Relaxed structures from a DFT study of the C vacancy at the Si core of the basal 90° Shockley partial in SiC (P63mc)

They can include metastable forms and reference structures, such as a clean host or a free molecule. Learned potentials proposed many of the starting structures, and made any amorphous part.

The defect in the dipole's cell (C447Si448), relaxed in r2SCAN:
895
Lattice="19.5527 -20.1928 -1.5565 17.7566 20.1928 1.5522 0 0 12.3107" pbc="T T T"
Si 8.977 -2.386 -0.185
C 8.892 -5.503 -0.062
C 17.572 -17.967 -0.009
Si 19.364 -17.342 -0.006
C 19.45 -15.449 -0.009
Si 15.934 -14.796 -0.005
Si 21.239 -14.823 -0.011
C 15.968 -12.906 -0.007
C 21.281 -12.92 -0.015
Si 14.204 -12.275 -0.006
Si 19.509 -12.287 -0.012
Si 24.852 -12.308 -0.024
C 14.204 -10.402 -0.009
C 19.521 -10.394 -0.013
C 24.867 -10.395 -0.021
Si 12.429 -9.791 -0.009
Si 17.743 -9.766 -0.011
Si 28.434 -9.761 -0.025
Si 23.088 -9.749 -0.017
C 12.413 -7.917 -0.016
C 17.724 -7.872 -0.011
C 23.086 -7.833 -0.017
C 28.446 -7.831 -0.023
Si 8.885 -7.352 -0.032
Si 14.173 -7.283 -0.011
Si 19.494 -7.238 -0.012
Si 24.871 -7.182 -0.021
Si 30.241 -7.214 -0.025
C 14.134 -5.406 -0.008
C 19.443 -5.348 -0.011
C 24.853 -5.256 -0.023
C 30.272 -5.303 -0.028
Si 10.647 -4.887 -0.018
Si 5.41 -4.81 -0.02
Si 15.879 -4.748 -0.007
Si 21.209 -4.701 -0.016
Si 32.091 -4.699 -0.019
Si 26.647 -4.569 -0.03
C 10.656 -3.056 -0.009
C 5.492 -2.924 -0.018
C 15.778 -2.857 0
C 21.096 -2.805 -0.018
C 32.18 -2.795 -0.018
C 26.628 -2.539 -0.031
Si 13.992 -2.254 0.003
Si 3.791 -2.237 0.011
Si 19.274 -2.195 -0.009
Si 24.674 -2.076 -0.026
Si 30.398 -2.13 -0.034
C 13.788 -0.367 0.027
C 19.063 -0.31 -0.004
C 36.006 -0.305 -0.003
C 4.053 -0.344 0.072
Si 5.931 0.244 0.123
Si 11.993 0.228 0.071
Si 27.117 0.643 0.397
Si 9.407 0.204 1.201
C 8.074 -3.027 1.363
Si 25.056 0.558 1.435
C 8.967 2.095 1.412
C 20.226 -17.98 1.536
Si 22.035 -17.361 1.537
C 22.115 -15.465 1.529
C 16.802 -15.434 1.532
Si 18.58 -14.808 1.53
Si 23.916 -14.85 1.52
C 13.324 -12.883 1.534
C 18.621 -12.912 1.528
C 23.952 -12.937 1.517
Si 16.854 -12.282 1.53
Si 22.177 -12.292 1.523
C 11.549 -10.41 1.532
C 16.86 -10.398 1.528
C 22.192 -10.39 1.522
C 27.539 -10.407 1.513
Si 9.772 -9.806 1.53
Si 15.084 -9.777 1.53
Si 20.41 -9.759 1.526
Si 25.762 -9.749 1.516
C 9.766 -7.942 1.515
C 15.066 -7.893 1.527
C 20.398 -7.857 1.526
C 25.766 -7.822 1.517
Si 11.532 -7.325 1.529
Si 16.827 -7.256 1.529
Si 22.175 -7.217 1.523
Si 27.55 -7.173 1.511
C 6.258 -5.454 1.517
C 11.512 -5.464 1.53
C 16.778 -5.37 1.53
C 22.132 -5.32 1.521
C 27.559 -5.237 1.508
Si 8.032 -4.876 1.458
Si 13.245 -4.788 1.53
Si 18.533 -4.724 1.528
Si 23.908 -4.658 1.515
Si 29.389 -4.648 1.515
C 2.89 -2.869 1.542
C 13.171 -2.897 1.542
C 18.419 -2.831 1.531
C 23.805 -2.761 1.506
C 29.458 -2.75 1.515
Si 6.374 -2.357 1.526
Si 11.399 -2.311 1.526
Si 16.616 -2.216 1.54
Si 21.955 -2.166 1.52
Si 33.125 -2.178 1.527
C 21.705 -0.284 1.526
C 33.362 -0.285 1.511
Si 19.901 0.332 1.538
Si 35.16 0.334 1.53
Si 29.928 0.399 1.537
C 14.383 2.177 1.549
C 19.723 2.224 1.545
Si 5.178 2.797 1.544
Si 10.752 2.757 1.514
Si 16.154 2.822 1.546
Si 21.464 2.872 1.548
C 5.245 4.698 1.534
C 10.687 4.659 1.528
C 16.067 4.712 1.543
Si 7.054 5.308 1.506
Si 12.469 5.314 1.538
Si 17.837 5.357 1.545
C 7.076 7.23 1.522
C 12.443 7.225 1.538
C 17.798 7.252 1.545
Si 10.654 7.852 1.533
Si 16.013 7.869 1.542
Si 21.339 7.894 1.55
C 10.658 9.77 1.535
C 16.008 9.764 1.542
C 21.328 9.771 1.545
C 26.643 9.78 1.544
Si 14.23 10.4 1.539
Si 19.557 10.399 1.544
Si 24.867 10.388 1.545
C 14.254 12.306 1.54
C 19.573 12.289 1.543
C 24.867 12.254 1.538
Si 16.042 12.928 1.542
Si 21.348 12.902 1.543
C 16.099 14.822 1.545
C 21.391 14.783 1.543
Si 17.894 15.45 1.548
Si 27.674 -2.046 1.551
C 11.157 -0.421 1.592
C 1.342 -0.316 1.553
C 16.397 -0.331 1.558
Si 3.149 0.304 1.568
Si 14.574 0.284 1.582
C 3.349 2.195 1.552
C 30.079 2.292 1.573
C 24.895 2.412 1.566
Si 31.853 2.893 1.555
Si 26.646 3.023 1.636
C 21.393 4.756 1.552
C 31.917 4.779 1.552
C 26.654 4.872 1.594
Si 23.141 5.418 1.564
Si 28.42 5.465 1.562
C 23.115 7.294 1.557
C 28.424 7.328 1.551
Si 26.648 7.92 1.557
C 18.007 17.346 1.555
Si 16.258 17.993 1.552
C 28.151 -0.202 1.71
C 6.745 -0.521 1.759
C 8.278 -0.526 2.472
Si 8.81 -2.357 2.906
Si 8.885 -7.339 3.049
C 8.881 -5.478 3.022
Si 26.628 -4.604 3.045
C 26.58 -2.669 3.027
Si 24.69 -2.107 3.029
C 24.397 -0.226 3.015
C 30.813 -0.249 3.028
Si 7.94 2.719 2.97
C 7.952 4.642 3.023
C 17.567 -17.966 3.073
Si 19.359 -17.341 3.073
C 19.447 -15.448 3.07
Si 15.944 -14.784 3.073
Si 21.236 -14.822 3.066
C 15.974 -12.899 3.07
C 21.28 -12.919 3.062
Si 14.206 -12.279 3.074
Si 19.508 -12.287 3.066
Si 24.854 -12.309 3.053
C 14.206 -10.406 3.071
C 19.521 -10.394 3.065
C 24.868 -10.396 3.056
Si 12.432 -9.796 3.07
Si 17.742 -9.767 3.068
Si 23.086 -9.752 3.061
Si 28.432 -9.757 3.052
C 12.42 -7.927 3.063
C 17.723 -7.873 3.067
C 23.081 -7.84 3.061
C 28.442 -7.823 3.053
Si 14.176 -7.285 3.065
Si 19.493 -7.239 3.066
Si 24.863 -7.191 3.057
Si 30.238 -7.205 3.062
C 14.137 -5.407 3.065
C 19.443 -5.349 3.066
C 24.839 -5.278 3.052
C 30.266 -5.288 3.067
Si 5.411 -4.816 3.066
Si 10.621 -4.831 3.05
Si 15.879 -4.746 3.07
Si 21.209 -4.703 3.062
Si 32.091 -4.699 3.065
C 5.497 -2.938 3.074
C 10.578 -2.936 3.056
C 15.776 -2.853 3.077
C 21.094 -2.809 3.061
C 32.185 -2.804 3.073
Si 3.786 -2.246 3.081
Si 13.984 -2.248 3.085
Si 19.273 -2.196 3.069
Si 30.415 -2.112 3.062
C 13.704 -0.366 3.14
C 3.971 -0.348 3.111
C 19.054 -0.312 3.072
C 35.999 -0.303 3.081
Si 5.765 0.241 3.147
Si 0.5 0.321 3.097
Si 17.252 0.312 3.085
Si 22.549 0.367 3.055
Si 32.559 0.358 3.061
C 6.066 2.132 3.067
C 11.662 2.119 3.085
C 17.07 2.205 3.083
C 22.347 2.253 3.09
C 32.705 2.253 3.086
Si 13.454 2.781 3.089
Si 18.824 2.845 3.082
Si 24.059 2.943 3.118
Si 34.479 2.869 3.083
Si 29.271 3.002 3.108
C 13.377 4.68 3.079
C 18.739 4.732 3.084
C 24.023 4.813 3.115
C 29.295 4.853 3.094
Si 9.757 5.278 3.062
Si 15.157 5.334 3.082
Si 20.497 5.378 3.089
Si 31.066 5.436 3.091
Si 25.774 5.459 3.127
C 9.757 7.207 3.07
C 15.122 7.238 3.081
C 20.462 7.267 3.088
C 25.765 7.322 3.104
Si 7.976 7.864 3.064
Si 13.333 7.858 3.079
Si 18.682 7.88 3.084
Si 23.99 7.912 3.095
Si 29.308 7.92 3.091
C 13.333 9.764 3.078
C 18.672 9.767 3.082
C 23.982 9.777 3.085
Si 11.555 10.416 3.075
Si 16.899 10.399 3.081
Si 22.21 10.395 3.084
C 11.573 12.337 3.076
C 16.921 12.297 3.081
C 22.218 12.274 3.081
Si 13.37 12.947 3.078
Si 18.701 12.919 3.083
Si 23.992 12.871 3.076
C 13.418 14.846 3.079
C 18.756 14.809 3.085
Si 20.541 15.429 3.085
Si 15.227 15.464 3.084
C 15.334 17.363 3.088
Si 18.912 17.98 3.095
Si 11.823 0.219 3.187
C 27.519 2.392 3.168
Si 27.865 0.58 3.439
Si 8.34 0.214 4.293
C 8.059 -3.006 4.496
Si 29.962 0.536 4.486
C 8.795 2.082 4.502
C 20.222 -17.978 4.611
Si 22.031 -17.359 4.612
C 22.114 -15.463 4.604
C 16.796 -15.438 4.612
Si 18.577 -14.811 4.61
Si 23.915 -14.848 4.595
C 13.319 -12.895 4.612
C 18.619 -12.914 4.607
C 23.951 -12.937 4.593
Si 16.853 -12.283 4.61
Si 22.176 -12.294 4.6
C 11.549 -10.414 4.61
C 16.859 -10.399 4.608
C 22.191 -10.393 4.6
C 27.539 -10.409 4.589
Si 9.774 -9.808 4.605
Si 15.084 -9.777 4.609
Si 20.41 -9.76 4.604
Si 25.761 -9.752 4.595
C 9.768 -7.944 4.587
C 15.065 -7.893 4.606
C 20.396 -7.858 4.604
C 25.763 -7.827 4.596
Si 11.531 -7.323 4.592
Si 16.827 -7.256 4.606
Si 22.173 -7.219 4.601
Si 27.547 -7.177 4.594
C 6.259 -5.46 4.598
C 11.511 -5.458 4.583
C 16.777 -5.37 4.608
C 22.131 -5.321 4.6
C 27.538 -5.243 4.596
Si 8.023 -4.867 4.557
Si 13.252 -4.799 4.604
Si 18.533 -4.724 4.607
Si 23.91 -4.664 4.593
Si 29.343 -4.607 4.592
C 2.892 -2.863 4.622
C 13.186 -2.918 4.613
C 18.42 -2.831 4.61
C 23.817 -2.761 4.585
C 29.34 -2.633 4.59
Si 11.418 -2.364 4.626
Si 6.378 -2.298 4.609
Si 16.618 -2.217 4.616
Si 21.957 -2.168 4.597
Si 33.129 -2.177 4.606
Si 27.383 -2.062 4.636
C 1.355 -0.316 4.645
C 16.412 -0.331 4.625
C 21.695 -0.289 4.585
C 33.354 -0.284 4.617
Si 14.6 0.286 4.641
Si 19.895 0.331 4.605
Si 35.152 0.336 4.623
Si 25.114 0.394 4.609
C 3.363 2.19 4.636
C 14.399 2.18 4.623
C 19.717 2.222 4.62
C 24.951 2.292 4.644
C 30.132 2.387 4.635
Si 10.683 2.684 4.597
Si 5.198 2.783 4.628
Si 16.162 2.824 4.622
Si 21.457 2.87 4.625
Si 31.883 2.932 4.628
C 10.653 4.619 4.608
C 5.252 4.688 4.614
C 16.071 4.714 4.62
C 21.389 4.756 4.629
C 31.934 4.805 4.627
Si 7.061 5.295 4.585
Si 12.451 5.295 4.614
Si 17.839 5.357 4.623
Si 23.136 5.424 4.639
Si 28.421 5.447 4.645
C 7.078 7.223 4.599
C 12.434 7.214 4.615
C 17.799 7.252 4.623
C 23.112 7.297 4.633
C 28.423 7.315 4.632
Si 10.651 7.854 4.61
Si 16.014 7.87 4.619
Si 21.337 7.895 4.627
Si 26.649 7.916 4.639
C 10.657 9.772 4.611
C 16.008 9.764 4.619
C 21.327 9.771 4.623
C 26.643 9.776 4.624
Si 14.231 10.402 4.616
Si 19.557 10.399 4.622
Si 24.869 10.388 4.622
C 14.255 12.308 4.616
C 19.572 12.288 4.621
C 24.869 12.258 4.615
Si 16.043 12.929 4.62
Si 21.348 12.9 4.621
C 16.099 14.823 4.622
C 21.39 14.781 4.622
Si 17.894 15.451 4.625
C 18.006 17.35 4.633
Si 16.256 17.994 4.63
C 6.594 -0.401 4.688
Si 3.176 0.299 4.669
Si 26.662 2.978 4.697
C 26.657 4.837 4.665
C 11.027 -0.535 4.836
C 26.886 -0.231 4.787
C 9.485 -0.554 5.512
Si 8.977 -2.386 5.971
C 17.565 -17.968 6.15
C 19.447 -15.451 6.148
Si 21.238 -14.824 6.144
C 15.965 -12.91 6.148
C 21.28 -12.921 6.141
Si 19.509 -12.289 6.144
Si 24.851 -12.309 6.131
C 14.203 -10.408 6.148
C 19.521 -10.396 6.143
C 24.866 -10.398 6.134
Si 12.429 -9.793 6.146
Si 17.743 -9.767 6.146
Si 23.084 -9.755 6.138
Si 28.434 -9.764 6.128
C 12.414 -7.918 6.139
C 17.724 -7.873 6.145
C 23.078 -7.844 6.139
C 28.445 -7.837 6.127
Si 8.885 -7.352 6.123
Si 14.174 -7.284 6.145
Si 19.493 -7.239 6.144
Si 24.86 -7.198 6.137
Si 30.238 -7.213 6.124
C 8.892 -5.503 6.094
C 14.134 -5.406 6.147
C 19.442 -5.349 6.144
C 24.832 -5.286 6.139
C 30.266 -5.298 6.116
Si 10.647 -4.887 6.137
Si 5.41 -4.81 6.135
Si 15.879 -4.748 6.148
Si 21.208 -4.703 6.141
Si 32.085 -4.695 6.133
C 10.656 -3.056 6.146
C 5.492 -2.924 6.137
C 21.096 -2.806 6.142
C 32.167 -2.789 6.131
Si 19.274 -2.196 6.149
Si 30.378 -2.115 6.118
C 24.239 -0.261 6.115
C 30.629 -0.223 6.097
Si 22.495 0.354 6.136
Si 32.48 0.366 6.135
C 11.689 2.12 6.141
Si 7.951 2.723 6.089
C 7.956 4.645 6.123
Si 9.757 5.282 6.141
C 9.757 7.209 6.147
Si 7.977 7.863 6.14
Si 11.556 10.412 6.15
C 11.577 12.328 6.149
Si 19.36 -17.344 6.151
Si 15.928 -14.802 6.151
Si 14.2 -12.284 6.151
Si 26.623 -4.627 6.157
C 15.779 -2.857 6.155
C 26.567 -2.699 6.197
Si 13.993 -2.254 6.158
Si 3.791 -2.237 6.167
Si 24.65 -2.116 6.155
C 13.788 -0.367 6.182
C 4.053 -0.344 6.228
C 19.065 -0.311 6.158
C 35.999 -0.304 6.159
Si 11.993 0.228 6.226
Si 0.491 0.323 6.172
Si 17.247 0.311 6.168
C 6.096 2.141 6.183
C 17.068 2.204 6.164
C 22.341 2.249 6.158
C 32.685 2.251 6.167
C 27.506 2.35 6.245
Si 13.466 2.793 6.152
Si 18.824 2.842 6.163
Si 24.059 2.939 6.166
Si 29.257 2.94 6.191
Si 34.469 2.864 6.165
C 13.381 4.687 6.154
C 18.739 4.73 6.163
C 24.023 4.807 6.17
C 29.287 4.814 6.181
Si 15.159 5.338 6.157
Si 20.497 5.376 6.167
Si 25.781 5.433 6.201
Si 31.056 5.419 6.169
C 15.123 7.239 6.157
C 20.461 7.265 6.166
C 25.769 7.305 6.181
Si 13.334 7.857 6.153
Si 18.682 7.88 6.162
Si 23.994 7.906 6.171
Si 29.307 7.914 6.17
C 13.334 9.762 6.153
C 18.672 9.767 6.161
C 23.985 9.772 6.162
Si 16.899 10.399 6.158
Si 22.212 10.393 6.161
C 16.921 12.297 6.159
C 22.219 12.272 6.159
Si 13.372 12.945 6.155
Si 18.701 12.92 6.16
Si 23.993 12.868 6.155
C 13.421 14.844 6.158
C 18.756 14.81 6.163
Si 20.541 15.432 6.163
Si 15.228 15.464 6.161
C 15.336 17.363 6.167
Si 18.914 17.981 6.175
Si 5.931 0.244 6.278
Si 27.173 0.53 6.527
Si 9.407 0.204 7.356
C 8.074 -3.027 7.518
Si 8.032 -4.876 7.614
Si 25.088 0.541 7.571
C 8.967 2.095 7.567
C 20.224 -17.981 7.691
Si 22.034 -17.362 7.692
C 22.115 -15.466 7.684
C 16.795 -15.439 7.688
Si 23.916 -14.851 7.675
Si 18.575 -14.811 7.685
C 13.316 -12.9 7.69
C 18.618 -12.915 7.683
C 23.952 -12.938 7.673
Si 16.851 -12.286 7.685
Si 22.176 -12.295 7.678
C 11.549 -10.414 7.686
C 16.859 -10.401 7.684
C 22.191 -10.394 7.678
C 27.54 -10.411 7.668
Si 9.774 -9.807 7.684
Si 15.084 -9.779 7.685
Si 20.409 -9.761 7.681
Si 25.761 -9.756 7.672
C 9.767 -7.942 7.669
C 15.065 -7.895 7.683
C 20.394 -7.86 7.682
C 25.764 -7.835 7.674
Si 11.532 -7.325 7.683
Si 16.827 -7.257 7.684
Si 22.171 -7.223 7.679
Si 27.554 -7.198 7.671
C 6.259 -5.454 7.672
C 11.512 -5.464 7.685
C 16.777 -5.371 7.686
C 22.125 -5.327 7.68
C 27.566 -5.286 7.67
Si 13.245 -4.788 7.685
Si 18.532 -4.725 7.684
Si 23.901 -4.672 7.68
Si 29.393 -4.674 7.67
C 2.889 -2.869 7.697
C 13.171 -2.897 7.696
C 18.418 -2.832 7.688
C 23.79 -2.772 7.687
C 29.466 -2.783 7.67
Si 6.374 -2.357 7.682
Si 11.399 -2.311 7.681
Si 16.615 -2.217 7.696
Si 21.952 -2.17 7.687
Si 33.119 -2.18 7.677
Si 27.668 -2.121 7.698
C 11.157 -0.421 7.747
C 1.341 -0.316 7.708
C 16.396 -0.331 7.714
C 21.714 -0.288 7.699
C 33.329 -0.284 7.676
Si 3.149 0.303 7.724
Si 14.573 0.284 7.738
Si 19.905 0.331 7.702
Si 35.142 0.334 7.69
Si 29.877 0.38 7.699
C 3.349 2.195 7.707
C 14.383 2.177 7.705
C 19.726 2.223 7.701
C 30.061 2.27 7.729
C 24.894 2.387 7.718
Si 5.178 2.797 7.699
Si 10.752 2.756 7.669
Si 16.154 2.821 7.702
Si 21.468 2.868 7.702
Si 31.835 2.883 7.711
C 5.245 4.698 7.689
C 10.687 4.659 7.684
C 16.067 4.712 7.698
C 21.393 4.753 7.707
C 31.909 4.769 7.707
Si 7.054 5.308 7.661
Si 12.469 5.314 7.693
Si 17.837 5.356 7.701
Si 23.142 5.413 7.714
Si 28.418 5.438 7.72
C 7.076 7.23 7.676
C 12.443 7.224 7.693
C 17.797 7.252 7.7
C 23.115 7.29 7.708
C 28.423 7.309 7.709
Si 10.654 7.851 7.688
Si 16.012 7.869 7.698
Si 21.339 7.892 7.704
Si 26.651 7.914 7.713
C 10.659 9.768 7.688
C 16.008 9.764 7.697
C 21.329 9.769 7.7
C 26.645 9.776 7.699
Si 14.23 10.399 7.694
Si 19.558 10.398 7.699
Si 24.869 10.385 7.7
C 14.254 12.306 7.694
C 19.573 12.289 7.699
C 24.868 12.253 7.693
Si 16.042 12.928 7.697
Si 21.349 12.901 7.698
C 16.099 14.823 7.699
C 21.391 14.783 7.698
Si 17.894 15.45 7.702
C 18.006 17.347 7.71
Si 16.256 17.993 7.706
Si 26.653 2.945 7.796
C 26.663 4.818 7.754
C 6.746 -0.521 7.914
C 28.135 -0.28 7.877
C 8.278 -0.526 8.627
Si 8.81 -2.357 9.061
Si 7.94 2.719 9.126
C 17.564 -17.968 9.226
Si 19.358 -17.343 9.227
C 19.446 -15.45 9.224
Si 15.935 -14.793 9.227
Si 21.236 -14.822 9.221
C 15.969 -12.905 9.225
C 21.279 -12.92 9.218
Si 14.202 -12.284 9.227
Si 19.508 -12.288 9.222
Si 24.854 -12.311 9.209
C 14.205 -10.409 9.224
C 19.52 -10.396 9.221
C 24.867 -10.399 9.213
Si 12.432 -9.797 9.223
Si 17.742 -9.768 9.223
Si 23.085 -9.756 9.216
Si 28.434 -9.764 9.21
C 12.42 -7.928 9.217
C 17.723 -7.875 9.223
C 23.078 -7.846 9.217
C 28.446 -7.837 9.214
Si 8.885 -7.339 9.203
Si 14.175 -7.285 9.22
Si 19.492 -7.24 9.221
Si 24.86 -7.202 9.213
Si 30.242 -7.221 9.215
C 8.881 -5.479 9.177
C 14.137 -5.407 9.22
C 19.44 -5.35 9.223
C 24.836 -5.296 9.212
C 30.277 -5.313 9.217
Si 5.411 -4.816 9.221
Si 10.621 -4.831 9.206
Si 15.878 -4.747 9.225
Si 21.206 -4.704 9.219
Si 32.096 -4.706 9.217
Si 26.629 -4.644 9.193
C 5.497 -2.938 9.229
C 10.578 -2.936 9.212
C 15.775 -2.853 9.232
C 21.088 -2.812 9.222
C 32.196 -2.809 9.221
C 26.587 -2.74 9.162
Si 3.786 -2.247 9.236
Si 13.983 -2.248 9.24
Si 19.27 -2.198 9.228
Si 24.714 -2.115 9.194
Si 30.427 -2.139 9.211
C 19.053 -0.314 9.23
C 30.741 -0.254 9.218
C 35.994 -0.304 9.234
C 24.483 -0.221 9.199
Si 17.252 0.312 9.242
Si 22.584 0.369 9.223
Si 32.518 0.356 9.23
C 6.066 2.132 9.222
C 11.662 2.119 9.241
C 17.071 2.205 9.238
C 32.686 2.246 9.245
C 22.354 2.253 9.245
Si 13.453 2.781 9.244
Si 18.825 2.845 9.237
Si 34.467 2.864 9.24
C 7.952 4.642 9.179
C 13.377 4.68 9.235
C 18.74 4.732 9.239
Si 9.757 5.278 9.217
Si 15.157 5.334 9.238
Si 20.498 5.378 9.243
Si 31.05 5.411 9.247
C 9.757 7.206 9.226
C 15.122 7.237 9.236
C 20.461 7.266 9.242
Si 7.977 7.862 9.219
Si 13.333 7.858 9.234
Si 18.682 7.88 9.239
Si 23.992 7.908 9.247
Si 29.306 7.914 9.244
C 13.334 9.763 9.233
C 18.672 9.767 9.237
C 23.984 9.774 9.239
Si 11.555 10.413 9.227
Si 16.899 10.399 9.236
Si 22.211 10.394 9.239
C 11.573 12.333 9.225
C 16.92 12.297 9.236
C 22.218 12.274 9.237
Si 13.37 12.946 9.23
Si 18.701 12.919 9.238
Si 23.992 12.87 9.231
C 13.417 14.846 9.229
C 18.755 14.809 9.24
Si 20.541 15.429 9.24
Si 15.225 15.465 9.236
C 15.331 17.365 9.24
Si 18.912 17.98 9.25
C 13.702 -0.366 9.295
C 3.972 -0.348 9.266
Si 5.765 0.241 9.302
Si 11.823 0.219 9.342
Si 0.498 0.321 9.25
Si 29.231 2.927 9.273
Si 24.059 2.952 9.263
C 24.023 4.817 9.262
C 29.276 4.804 9.255
Si 25.78 5.447 9.273
C 25.767 7.314 9.253
C 27.485 2.248 9.365
Si 27.699 0.247 9.744
Si 8.34 0.214 10.449
Si 27.55 -2.058 10.631
C 23.951 -12.937 10.749
C 27.54 -10.411 10.747
C 9.767 -7.944 10.742
Si 11.53 -7.323 10.747
C 11.51 -5.458 10.738
C 27.553 -5.248 10.748
Si 8.023 -4.867 10.713
Si 23.913 -4.658 10.747
Si 29.371 -4.639 10.744
C 8.059 -3.006 10.652
C 23.824 -2.755 10.739
C 29.414 -2.706 10.733
C 21.706 -0.287 10.737
Si 29.896 0.499 10.722
C 8.795 2.082 10.657
Si 7.061 5.294 10.74
C 20.224 -17.978 10.764
Si 22.032 -17.359 10.767
C 22.114 -15.463 10.759
C 16.796 -15.438 10.766
Si 18.577 -14.811 10.764
Si 23.916 -14.848 10.75
C 13.321 -12.89 10.769
C 18.619 -12.914 10.762
Si 16.852 -12.284 10.764
Si 22.177 -12.293 10.756
C 11.549 -10.41 10.763
C 16.859 -10.4 10.762
C 22.192 -10.391 10.757
Si 9.773 -9.807 10.759
Si 15.084 -9.777 10.762
Si 20.41 -9.759 10.759
Si 25.762 -9.752 10.751
C 15.064 -7.892 10.761
C 20.398 -7.857 10.76
C 25.766 -7.828 10.752
Si 16.826 -7.256 10.762
Si 22.175 -7.218 10.756
Si 27.55 -7.182 10.752
C 6.259 -5.46 10.754
C 16.776 -5.371 10.763
C 22.134 -5.319 10.756
Si 13.252 -4.799 10.759
Si 18.531 -4.725 10.762
C 2.892 -2.864 10.777
C 13.185 -2.918 10.768
C 18.417 -2.832 10.766
Si 11.418 -2.364 10.782
Si 6.378 -2.298 10.764
Si 16.616 -2.217 10.771
Si 21.963 -2.167 10.751
Si 33.132 -2.181 10.76
C 6.594 -0.402 10.843
C 1.357 -0.317 10.797
C 16.41 -0.331 10.779
C 33.349 -0.288 10.767
Si 3.177 0.299 10.823
Si 14.598 0.286 10.795
Si 19.9 0.332 10.757
Si 35.15 0.334 10.775
Si 25.208 0.504 10.81
C 3.363 2.189 10.79
C 14.399 2.18 10.778
C 19.72 2.223 10.775
C 30.099 2.346 10.805
C 24.933 2.356 10.809
Si 10.683 2.684 10.753
Si 5.199 2.783 10.783
Si 16.162 2.824 10.777
Si 21.46 2.873 10.779
Si 31.86 2.913 10.786
Si 26.662 2.987 10.849
C 10.654 4.618 10.763
C 5.253 4.688 10.769
C 16.072 4.714 10.776
C 21.39 4.758 10.782
C 26.66 4.844 10.814
C 31.922 4.789 10.785
Si 12.452 5.294 10.77
Si 17.839 5.358 10.778
Si 23.136 5.429 10.791
Si 28.422 5.445 10.797
C 7.079 7.222 10.755
C 12.435 7.213 10.77
C 17.799 7.253 10.778
C 23.112 7.3 10.786
C 28.425 7.314 10.786
Si 10.652 7.852 10.765
Si 16.014 7.87 10.775
Si 21.337 7.896 10.781
Si 26.651 7.916 10.788
C 10.659 9.769 10.766
C 16.008 9.764 10.774
C 21.327 9.772 10.778
C 26.644 9.776 10.776
Si 14.231 10.401 10.771
Si 19.557 10.399 10.777
Si 24.869 10.388 10.777
C 14.253 12.308 10.77
C 19.572 12.289 10.776
C 24.869 12.258 10.77
Si 16.042 12.929 10.774
Si 21.347 12.9 10.776
C 16.098 14.824 10.776
C 21.39 14.781 10.777
Si 17.894 15.451 10.779
C 18.005 17.35 10.787
Si 16.254 17.993 10.783
C 11.027 -0.535 10.991
C 9.485 -0.554 11.668
Si 7.951 2.723 12.245
C 24.262 -0.232 12.255
C 30.658 -0.238 12.268
Si 0.495 0.322 12.324
Si 17.246 0.312 12.321
Si 22.504 0.365 12.279
Si 32.497 0.361 12.293
C 6.096 2.141 12.338
C 11.689 2.12 12.296
C 17.069 2.204 12.318
C 32.687 2.248 12.32
C 22.34 2.257 12.315
Si 13.466 2.793 12.308
Si 18.825 2.843 12.317
Si 34.471 2.864 12.319
Si 24.047 2.967 12.33
C 7.956 4.645 12.278
C 13.382 4.687 12.31
C 18.74 4.731 12.318
C 24.019 4.827 12.329
C 29.29 4.829 12.338
Si 9.758 5.282 12.297
Si 15.16 5.338 12.312
Si 20.498 5.378 12.322
Si 31.058 5.425 12.326
Si 25.778 5.453 12.348
C 9.758 7.209 12.303
C 15.124 7.239 12.313
C 20.462 7.267 12.321
C 25.767 7.318 12.33
Si 7.977 7.862 12.297
Si 13.334 7.857 12.308
Si 18.682 7.88 12.317
Si 23.991 7.91 12.325
Si 29.309 7.92 12.322
C 13.335 9.762 12.308
C 18.672 9.767 12.316
C 23.983 9.776 12.317
Si 11.557 10.409 12.307
Si 16.899 10.399 12.314
Si 22.211 10.394 12.317
C 11.578 12.325 12.308
C 16.92 12.298 12.314
C 22.218 12.273 12.314
Si 13.372 12.943 12.311
Si 18.701 12.92 12.315
Si 23.992 12.868 12.31
C 13.423 14.842 12.313
C 18.755 14.81 12.318
Si 20.541 15.432 12.318
Si 15.229 15.463 12.317
C 15.339 17.361 12.322
Si 18.914 17.98 12.33
C 27.501 2.426 12.424
Si 29.257 2.963 12.358
